Relaxed structures: P63mc GaN(11-20) on I41/amd TiO2(101)

2 cells of GaN(11-20) on 3 of TiO2(101), with [1-101] along [1-3-1]; the film is strained by +3.0% and −1.2% in the plane and −0.6% along its normal. The learned potential PET-MAD placed the film on the substrate, for up to three pairs of terminations. DFT then relaxed up to 6 Å on each side of the interface, with the rest of the substrate held and the rest of the film rigid, and the same atoms of each slab alone.

The interface (48 Ga, 48 N, 72 O and 36 Ti atoms), relaxed in r2SCAN+rVV10:
204
Lattice="-5.678 -5.1208 0 5.678 -5.1208 0 0 0 51.84" pbc="T T F"
O -0.004 -9.292 6.515
O -1.897 -4.171 6.515
O 1.888 -4.171 6.515
O -1.895 -7.179 7.148
O 1.89 -7.179 7.148
O -0.002 -2.058 7.148
Ti -0.004 -7.681 7.37
Ti -1.896 -2.56 7.37
Ti 1.889 -2.56 7.37
O -3.788 -5.726 7.92
O -0.003 -5.726 7.92
O 3.782 -5.726 7.92
Ti -1.901 -5.349 7.938
Ti 1.884 -5.349 7.938
Ti -0.009 -0.228 7.938
O -0.002 -8.616 8.879
O -1.895 -3.495 8.879
O 1.891 -3.495 8.879
O -1.894 -5.74 9.976
O 1.891 -5.74 9.976
O -0.001 -0.619 9.976
Ti 0.004 -9.104 10.774
Ti -1.888 -3.983 10.774
Ti 1.897 -3.983 10.774
O -3.785 -3.581 10.9
O 0 -3.581 10.9
O 3.785 -3.581 10.9
O 0 -7.223 11.455
O -1.893 -2.102 11.455
O 1.893 -2.102 11.455
Ti -1.893 -6.856 11.601
Ti 1.893 -6.856 11.601
Ti 0 -1.735 11.601
O 0 -10.133 12.335
O -1.893 -5.012 12.335
O 1.893 -5.012 12.335
O -1.893 -7.189 13.506
O 1.893 -7.189 13.506
O 0 -2.068 13.506
Ti -1.893 -5.345 14.239
Ti 1.893 -5.345 14.239
Ti 0 -0.224 14.239
O -3.785 -4.978 14.385
O 0 -4.978 14.385
O 3.785 -4.978 14.385
O 0 -8.622 14.972
O -1.893 -3.501 14.972
O 1.893 -3.501 14.972
Ti -1.893 -8.255 15.118
Ti 1.893 -8.255 15.118
Ti 0 -3.134 15.118
O -1.893 -6.411 15.852
O 1.893 -6.411 15.852
O 0 -1.291 15.852
O -3.785 -3.467 17.023
O 0 -3.467 17.023
O 3.785 -3.467 17.023
Ti -1.893 -6.744 17.756
Ti 1.893 -6.744 17.756
Ti 0 -1.623 17.756
O -3.785 -6.377 17.902
O 0 -6.377 17.902
O 3.785 -6.377 17.902
O 0 -10.021 18.49
O -1.893 -4.9 18.49
O 1.893 -4.9 18.49
Ti -3.785 -4.533 18.636
Ti 0 -4.533 18.636
Ti 3.785 -4.533 18.636
O -1.893 -7.81 19.369
O 1.893 -7.81 19.369
O 0 -2.69 19.369
O -3.785 -4.866 20.54
O 0 -4.866 20.54
O 3.785 -4.866 20.54
Ti -1.893 -8.143 21.274
Ti 1.893 -8.143 21.274
Ti 0 -3.022 21.274
O 0.012 -7.762 21.411
O -1.907 -2.627 21.4
O 1.89 -2.697 21.455
O -1.897 -6.313 21.983
Ti -3.781 -5.915 22.042
O 0.002 -1.184 21.992
O 1.899 -6.295 22.053
Ti 0.009 -5.948 22.199
Ti 3.795 -5.937 22.202
O -3.782 -4.121 22.886
O -0.171 -4.084 22.861
O 3.893 -4.097 22.891
O -3.783 -6.271 23.922
O -0.007 -6.24 24.093
O 3.823 -6.269 24.16
Ti -3.769 -4.554 24.825
Ti 3.723 -4.507 24.785
Ti -0.208 -4.403 24.755
O 1.869 -4.279 24.877
O 0.306 -8.949 25.149
O -2.14 -3.784 25.076
Ti 1.868 -2.347 25.253
O -1.906 -7.783 25.391
O 0.023 -2.635 25.393
Ti -0.23 -7.175 25.909
Ti -1.79 -1.971 26.116
O -0.582 -5.304 26.332
O 2.048 -7.176 26.429
O -3.672 -6.107 26.375
O 4.136 -5.22 26.507
N -0.537 -7.412 27.823
N -0.766 -2.308 27.849
Ga -0.685 -9.344 28.029
Ga -0.479 -4.238 28.025
Ga 1.334 -6.632 28.125
N 1.288 -4.771 28.118
Ga 1.091 -1.451 28.082
N -4.646 -4.756 28.266
Ga -1.583 -6.744 29.433
N -1.608 -4.81 29.493
N 2.224 -2.209 29.482
Ga -1.601 -1.623 29.537
N 2.256 -7.367 29.612
N 4.028 -4.798 29.589
Ga -3.481 -4.178 29.571
Ga 2.206 -4.15 29.594
Ga -0.591 -9.304 31.114
N -0.613 -7.347 31.056
Ga -0.615 -4.193 31.106
N -0.586 -2.236 31.086
Ga 1.284 -1.599 31.123
Ga 1.259 -6.724 31.154
N -4.409 -4.788 31.196
N 1.241 -4.783 31.182
N 2.253 -7.346 32.709
Ga -1.561 -6.741 32.674
N -1.573 -4.79 32.694
N 4.107 -4.787 32.698
Ga -3.433 -4.173 32.723
Ga 2.24 -4.176 32.715
N 2.252 -2.231 32.692
Ga -1.557 -1.614 32.687
Ga -0.602 -9.299 34.275
N -0.592 -7.349 34.275
Ga 1.276 -6.739 34.275
N -4.411 -4.788 34.275
N 1.267 -4.788 34.275
Ga -0.602 -4.178 34.275
N -0.592 -2.228 34.275
Ga 1.276 -1.618 34.275
N 2.248 -7.349 35.857
Ga -1.563 -6.739 35.857
N -1.572 -4.788 35.857
N 4.106 -4.789 35.857
Ga -3.441 -4.178 35.857
Ga 2.237 -4.178 35.857
N 2.247 -2.228 35.857
Ga -1.563 -1.618 35.857
Ga -0.602 -9.299 37.439
N -0.592 -7.349 37.438
Ga 1.276 -6.739 37.438
N -4.411 -4.788 37.439
N 1.267 -4.788 37.439
Ga -0.602 -4.178 37.439
N -0.592 -2.228 37.438
Ga 1.276 -1.618 37.438
N 2.248 -7.349 39.02
Ga -1.563 -6.739 39.02
N -1.572 -4.788 39.021
N 4.106 -4.789 39.021
Ga -3.441 -4.178 39.021
Ga 2.237 -4.178 39.021
N 2.247 -2.228 39.02
Ga -1.563 -1.618 39.02
Ga -0.602 -9.299 40.603
N -0.592 -7.349 40.602
Ga 1.276 -6.739 40.602
N -4.411 -4.788 40.603
N 1.267 -4.788 40.603
Ga -0.602 -4.178 40.603
N -0.592 -2.228 40.602
Ga 1.276 -1.618 40.602
N 2.238 -7.34 42.185
Ga -1.568 -6.732 42.156
N -1.563 -4.781 42.186
N 4.115 -4.781 42.186
Ga -3.434 -4.171 42.156
Ga 2.244 -4.171 42.156
N 2.238 -2.22 42.185
Ga -1.569 -1.612 42.156
Ga -0.582 -9.296 43.808
N -0.591 -7.352 43.769
Ga 1.257 -6.735 43.807
N -4.412 -4.792 43.769
N 1.266 -4.792 43.769
Ga -0.582 -4.175 43.808
N -0.591 -2.231 43.769
Ga 1.257 -1.615 43.807
Ga -1.761 -6.618 45.1
Ga 3.917 -6.618 45.1
Ga -3.241 -4.057 45.099
Ga 2.437 -4.057 45.099
N 2.238 -7.371 45.328
N -1.563 -4.811 45.328
N 4.115 -4.811 45.328
N 2.238 -2.25 45.328

The strained slab of P63mc GaN(11-20) alone (48 Ga and 48 N atoms), relaxed in r2SCAN+rVV10:
96
Lattice="-5.678 -5.1208 0 5.678 -5.1208 0 0 0 30.72" pbc="T T F"
N -0.584 -7.38 6.689
N -4.396 -4.819 6.689
N 1.282 -4.819 6.689
N -0.583 -2.259 6.689
Ga -0.4 -9.189 6.9
Ga 1.098 -6.628 6.9
Ga -0.4 -4.068 6.901
Ga 1.099 -1.508 6.9
N 2.265 -7.362 8.244
Ga -1.566 -6.744 8.203
N -1.566 -4.801 8.245
N 4.112 -4.801 8.244
Ga -3.413 -4.184 8.204
Ga 2.265 -4.184 8.204
N 2.265 -2.241 8.245
Ga -1.566 -1.623 8.203
N -0.588 -7.349 9.831
N -4.392 -4.789 9.831
N 1.286 -4.789 9.831
N -0.588 -2.228 9.831
Ga -0.585 -9.299 9.85
Ga 1.283 -6.738 9.85
Ga -0.585 -4.178 9.85
Ga 1.283 -1.617 9.85
N 2.263 -7.353 11.411
Ga -1.549 -6.741 11.405
N -1.565 -4.793 11.411
N 4.113 -4.793 11.411
Ga -3.431 -4.18 11.405
Ga 2.247 -4.18 11.405
N 2.263 -2.232 11.411
Ga -1.549 -1.62 11.405
Ga -0.591 -9.3 12.986
N -0.58 -7.35 12.985
Ga 1.287 -6.74 12.985
N -4.4 -4.79 12.986
N 1.278 -4.79 12.986
Ga -0.591 -4.18 12.986
N -0.58 -2.229 12.985
Ga 1.287 -1.619 12.985
N 2.259 -7.35 14.567
Ga -1.552 -6.74 14.567
N -1.561 -4.79 14.568
N 4.117 -4.79 14.568
Ga -3.43 -4.179 14.568
Ga 2.248 -4.179 14.568
N 2.259 -2.229 14.567
Ga -1.552 -1.619 14.567
Ga -0.591 -9.3 16.149
N -0.58 -7.35 16.149
Ga 1.287 -6.74 16.149
N -4.4 -4.79 16.149
N 1.278 -4.79 16.149
Ga -0.591 -4.18 16.149
N -0.58 -2.229 16.149
Ga 1.287 -1.619 16.149
N 2.259 -7.35 17.731
Ga -1.552 -6.74 17.731
N -1.561 -4.79 17.731
N 4.117 -4.79 17.731
Ga -3.43 -4.179 17.731
Ga 2.248 -4.179 17.731
N 2.259 -2.229 17.731
Ga -1.552 -1.619 17.731
Ga -0.591 -9.3 19.313
N -0.58 -7.35 19.313
Ga 1.287 -6.74 19.313
N -4.4 -4.79 19.313
N 1.278 -4.79 19.313
Ga -0.591 -4.18 19.313
N -0.58 -2.229 19.313
Ga 1.287 -1.619 19.313
N 2.249 -7.342 20.896
Ga -1.557 -6.734 20.867
N -1.551 -4.783 20.897
N 4.126 -4.783 20.897
Ga -3.423 -4.173 20.866
Ga 2.255 -4.173 20.866
N 2.249 -2.221 20.896
Ga -1.557 -1.613 20.867
Ga -0.57 -9.297 22.519
N -0.58 -7.353 22.479
Ga 1.268 -6.737 22.518
N -4.4 -4.793 22.479
N 1.278 -4.793 22.479
Ga -0.57 -4.176 22.519
N -0.579 -2.232 22.479
Ga 1.268 -1.616 22.518
Ga -1.749 -6.619 23.81
Ga 3.929 -6.619 23.81
Ga -3.229 -4.059 23.81
Ga 2.449 -4.059 23.81
N 2.25 -7.372 24.039
N -1.552 -4.812 24.039
N 4.126 -4.813 24.039
N 2.25 -2.251 24.039
